Relaxed point defects in Ag2CdGeTe2Se2 (C2)

Each is one defect in a periodic cell, named by the atoms that it adds and removes. Nearby atoms may have rearranged, and its site needn't be the most stable one. Unless it was free, the lattice is the bulk crystal's, which may come from another functional.

Ge in place of one Te atom (Ag12Cd6Ge7Se12Te11, charge -2), loosely relaxed in r2SCAN+rVV10:
48
Lattice="-4.2212 9.1504 -5.5147 4.2212 9.1504 5.5147 5.1844 0 -10.9581" pbc="T T T"
Se 1.599 10.586 -14.418
Ag 2.483 12.09 -12.567
Ag 2.433 5.961 -12.421
Te 0.573 7.939 -11.886
Cd 5.03 9.376 -11.087
Cd 4.931 15.195 -11.011
Cd 5.195 3.114 -10.843
Te 2.902 10.938 -10.072
Te 3.066 4.778 -10.025
Ag 1.013 8.965 -9.379
Se 5.719 7.681 -9.149
Se -1.053 10.589 -8.897
Se 5.797 13.67 -8.924
Ge 3.907 12.412 -8.158
Ge 4.038 6.302 -8.089
Se 2.029 7.544 -7.466
Se 2.078 13.76 -7.427
Se 2.186 1.74 -7.265
Ag 6.779 8.865 -7.079
Ag -0.036 12.187 -7.094
Ag -0.099 5.996 -6.955
Ge 5.288 4.945 -6.39
Te -2.246 7.675 -6.317
Te 4.884 10.834 -6.287
Cd 2.739 9.152 -5.464
Cd 3.026 3.483 -5.361
Cd 2.747 15.468 -5.416
Te 6.584 7.021 -5.083
Te 0.556 10.823 -4.746
Te 0.495 4.733 -4.597
Ag -1.501 9.068 -4.083
Ag 4.557 5.239 -3.881
Ag 5.35 11.983 -3.829
Se 3.302 13.682 -3.459
Se 3.249 7.556 -3.31
Ge 7.9 9.317 -2.965
Ge 1.386 12.405 -2.829
Ge 1.27 0.189 -2.693
Ge 1.242 6.371 -2.71
Se -0.574 13.582 -2.197
Se -0.7 7.6 -2.078
Ag 4.332 9.273 -1.521
Te 2.127 4.774 -0.826
Te 2.14 10.879 -0.845
Te 4.675 7.845 0.835
Ag 2.645 6.088 1.547
Ag 2.7 12.068 1.597
Se 3.573 10.579 3.554

Ge in place of one Te atom (Ag12Cd6Ge7Se12Te11, charge -1, atomic moments summing to 0.7 μB), loosely relaxed in r2SCAN+rVV10:
48
Lattice="-4.2212 9.1504 -5.5147 4.2212 9.1504 5.5147 5.1844 0 -10.9581" pbc="T T T"
Se 1.499 10.722 -14.357
Ag 2.441 5.976 -12.459
Ag 2.501 12.127 -12.468
Te 0.587 7.927 -11.854
Cd 5.047 9.339 -11.105
Cd 5.031 15.184 -11.008
Cd 5.152 3.119 -10.933
Te 3.033 4.764 -10.062
Te 2.922 10.899 -10.046
Ag 0.997 8.951 -9.334
Se 5.74 7.655 -9.153
Se -1.033 10.598 -8.883
Se 5.853 13.637 -8.934
Ge 4.056 6.262 -8.159
Ge 3.955 12.402 -8.163
Se 2.057 7.471 -7.479
Se 2.136 13.778 -7.459
Ag 6.742 8.846 -7.063
Ag 0.009 12.254 -7.122
Ag -0.173 6.047 -6.936
Ge 5.242 5.005 -6.312
Te 4.889 10.832 -6.274
Te -2.214 7.783 -6.24
Cd 2.714 9.157 -5.518
Cd 3.033 3.408 -5.371
Cd 2.751 15.447 -5.393
Te 6.678 7.022 -5.055
Te 0.544 10.849 -4.778
Te 0.539 4.719 -4.647
Ag -1.59 9.258 -3.983
Ag 4.515 5.217 -3.815
Ag 5.326 11.995 -3.813
Se 3.24 7.544 -3.37
Se 3.286 13.684 -3.426
Ge 7.908 9.292 -2.898
Ge 1.37 12.388 -2.834
Ge 1.273 0.191 -2.706
Ge 1.235 6.37 -2.742
Se -0.576 13.601 -2.189
Se -0.708 7.607 -2.126
Se 6.351 10.826 -1.76
Ag 4.27 9.196 -1.549
Te 2.113 4.77 -0.856
Te 2.135 10.861 -0.86
Te 4.686 7.828 0.84
Ag 2.651 6.06 1.513
Ag 2.768 12.055 1.559
Se 3.556 10.548 3.529

Ge in place of one Ag atom (Ag11Cd6Ge7Se12Te12, charge +3), relaxed in r2SCAN+rVV10:
48
Lattice="-4.2212 9.1504 -5.5147 4.2212 9.1504 5.5147 5.1844 0 -10.9581" pbc="T T T"
Se 1.764 10.557 -14.446
Ag 2.541 6.001 -12.55
Ag 2.637 12.077 -12.528
Te 0.56 7.755 -11.782
Cd 5.102 9.393 -10.892
Cd 5.173 15.265 -10.797
Te 3.054 4.718 -10.192
Te 2.897 10.908 -10.074
Ag 1.03 8.992 -9.396
Se 5.723 7.589 -9.016
Se -1.008 10.618 -8.965
Se 5.812 13.564 -8.874
Ge 3.87 6.287 -8.272
Ge 3.908 0.053 -8.22
Ge 3.835 12.414 -8.169
Se 1.901 7.433 -7.544
Se 1.931 13.678 -7.45
Ag -0.196 12.155 -7.086
Ag 6.599 8.977 -7.013
Ag -0.068 5.766 -6.948
Te 4.82 4.726 -6.401
Te -1.987 7.795 -6.278
Te 4.704 10.859 -6.269
Cd 2.642 9.097 -5.617
Cd 2.643 3.174 -5.484
Cd 2.551 15.362 -5.455
Te 0.45 10.907 -4.713
Te 7.205 7.741 -4.635
Te 0.359 4.602 -4.548
Ge -1.474 9.195 -4.069
Ag 5.234 5.855 -3.961
Ag 5.275 12.109 -3.897
Se 3.246 7.585 -3.5
Se 3.153 13.632 -3.445
Ge 1.328 6.342 -2.885
Ge 1.279 0.306 -2.731
Ge 1.306 12.434 -2.568
Se -0.718 7.741 -2.223
Se 6.345 10.63 -2.039
Se -0.582 13.738 -1.99
Ag 4.355 8.973 -1.568
Te 2.24 10.731 -0.852
Te 2.174 4.947 -0.848
Cd 0.088 3.22 -0.101
Te 4.631 7.842 0.946
Ag 2.639 6.029 1.622
Ag 2.575 11.84 1.611
Se 3.58 10.55 3.623

Ge in place of one Ag atom (Ag11Cd6Ge7Se12Te12, charge +1), relaxed in r2SCAN+rVV10:
48
Lattice="-4.2212 9.1504 -5.5147 4.2212 9.1504 5.5147 5.1844 0 -10.9581" pbc="T T T"
Ag 2.671 6.062 -12.666
Ag 2.548 11.983 -12.506
Te 0.614 7.852 -11.958
Te 2.883 4.891 -10.174
Te 2.997 10.797 -10.102
Ag 1.016 8.904 -9.472
Se 5.594 1.771 -9.062
Se -0.996 10.588 -9.031
Se 5.805 7.529 -8.941
Se 5.818 13.637 -8.93
Ge 3.842 0.296 -8.273
Ge 3.87 6.325 -8.225
Ge 3.898 12.389 -8.222
Se 1.935 7.529 -7.483
Se 1.992 13.609 -7.449
Ag -0.119 5.881 -6.987
Ag 6.649 8.979 -6.973
Ag 0.012 11.891 -7.04
Te 4.787 4.737 -6.368
Te -1.976 7.926 -6.263
Te 4.72 10.835 -6.288
Cd 2.601 3.169 -5.514
Cd 2.574 9.161 -5.457
Cd 2.645 15.393 -5.511
Te 0.436 4.709 -4.577
Te 7.251 7.788 -4.603
Te 0.305 10.743 -4.569
Ag 5.361 5.832 -3.938
Ag 5.232 12.121 -3.924
Ge -1.845 9.143 -3.705
Se 3.347 7.512 -3.477
Se 3.109 13.657 -3.454
Ge 1.295 0.269 -2.749
Ge 1.492 6.236 -2.737
Ge 1.242 12.386 -2.666
Se -0.367 7.547 -2.051
Se 6.152 10.641 -2.003
Se -0.625 13.67 -1.96
Ag 4.206 8.921 -1.484
Te 2.228 10.814 -0.852
Te 2.296 4.65 -0.841
Cd -0.147 3.394 -0.242
Cd 0.042 9.252 0.044
Cd 0.059 15.365 0.038
Te 4.652 7.759 0.946
Ag 2.652 5.894 1.558
Ag 2.654 11.994 1.561
Se 3.57 10.576 3.518

Ge in place of one Ag atom (Ag11Cd6Ge7Se12Te12, charge +2, atomic moments summing to 0.7 μB), loosely relaxed in r2SCAN+rVV10:
48
Lattice="-4.2212 9.1504 -5.5147 4.2212 9.1504 5.5147 5.1844 0 -10.9581" pbc="T T T"
Se 1.561 10.703 -14.487
Ag 2.557 6.021 -12.589
Ag 2.604 12.025 -12.513
Te 0.574 7.807 -11.855
Cd 5.159 9.329 -10.908
Cd 5.206 15.324 -10.869
Te 2.989 4.78 -10.179
Te 2.95 10.859 -10.078
Ag 1.031 8.958 -9.421
Se 5.76 7.574 -8.968
Se -1.001 10.609 -9
Se 5.818 13.608 -8.915
Ge 3.876 6.3 -8.25
Ge 3.867 0.173 -8.234
Ge 3.867 12.421 -8.198
Se 1.933 7.486 -7.509
Se 1.96 13.657 -7.453
Ag -0.143 12.081 -7.084
Ag 6.635 8.973 -6.976
Ag -0.039 5.809 -6.936
Te 4.801 4.716 -6.393
Te -1.986 7.815 -6.341
Te 4.736 10.866 -6.291
Cd 2.613 3.175 -5.493
Cd 2.634 9.146 -5.544
Cd 2.592 15.373 -5.471
Te 0.42 10.865 -4.677
Te 7.221 7.754 -4.603
Te 0.375 4.633 -4.533
Ag 5.275 5.832 -3.96
Ge -1.573 9.171 -3.956
Ag 5.258 12.115 -3.912
Se 3.265 7.525 -3.502
Se 3.154 13.664 -3.434
Ge 1.285 0.282 -2.76
Ge 1.375 6.283 -2.794
Ge 1.29 12.42 -2.637
Se -0.558 7.619 -2.091
Se 6.237 10.638 -2.017
Se -0.599 13.693 -1.98
Ag 4.261 8.953 -1.578
Te 2.229 10.775 -0.867
Te 2.215 4.826 -0.805
Cd -0.014 3.255 -0.124
Te 4.634 7.825 0.906
Ag 2.664 6.005 1.629
Ag 2.581 11.88 1.588
Se 3.579 10.555 3.571

Ge in place of one Cd atom (Ag12Cd5Ge7Se12Te12, charge +2), relaxed in r2SCAN+rVV10:
48
Lattice="-4.2212 9.1504 -5.5147 4.2212 9.1504 5.5147 5.1844 0 -10.9581" pbc="T T T"
Se 1.573 10.727 -14.604
Ag 2.614 12.045 -12.593
Ag 2.502 5.88 -12.473
Te 0.601 7.887 -11.922
Te 3.141 4.599 -10.149
Te 2.959 10.878 -10.136
Ag 1.055 8.969 -9.442
Se 5.863 7.57 -8.995
Se -0.981 10.627 -8.958
Se 5.745 13.682 -8.941
Ge 3.815 0.245 -8.301
Ge 3.996 6.317 -8.21
Ge 3.827 12.455 -8.233
Se 2.029 7.492 -7.548
Se 1.946 13.727 -7.461
Ag -0.014 5.889 -7.016
Ag 6.709 9.011 -7.006
Ag -0.001 12.007 -6.983
Te 4.82 4.693 -6.359
Te 4.724 10.837 -6.388
Te -1.981 7.785 -6.333
Cd 2.595 3.148 -5.481
Cd 2.593 9.203 -5.48
Cd 2.595 15.473 -5.479
Te 0.371 4.698 -4.606
Te 7.179 7.777 -4.623
Te 0.461 10.837 -4.569
Ag 5.196 5.888 -3.952
Ag 5.207 12.007 -3.977
Ag -1.529 9.014 -3.944
Se 3.248 13.721 -3.504
Se 3.162 7.495 -3.411
Ge 1.373 0.245 -2.658
Ge 1.196 6.319 -2.749
Ge 1.366 12.455 -2.727
Se -0.673 7.568 -1.962
Se 6.168 10.623 -1.999
Se -0.547 13.689 -2.023
Ag 4.132 8.965 -1.511
Te 2.053 4.595 -0.817
Te 2.233 10.879 -0.822
Ge 0.003 3.076 -0.001
Cd 0.005 9.328 -0.001
Cd 0.008 15.381 0
Te 4.587 7.882 0.966
Ag 2.677 5.875 1.508
Ag 2.594 12.042 1.636
Se 3.613 10.721 3.65
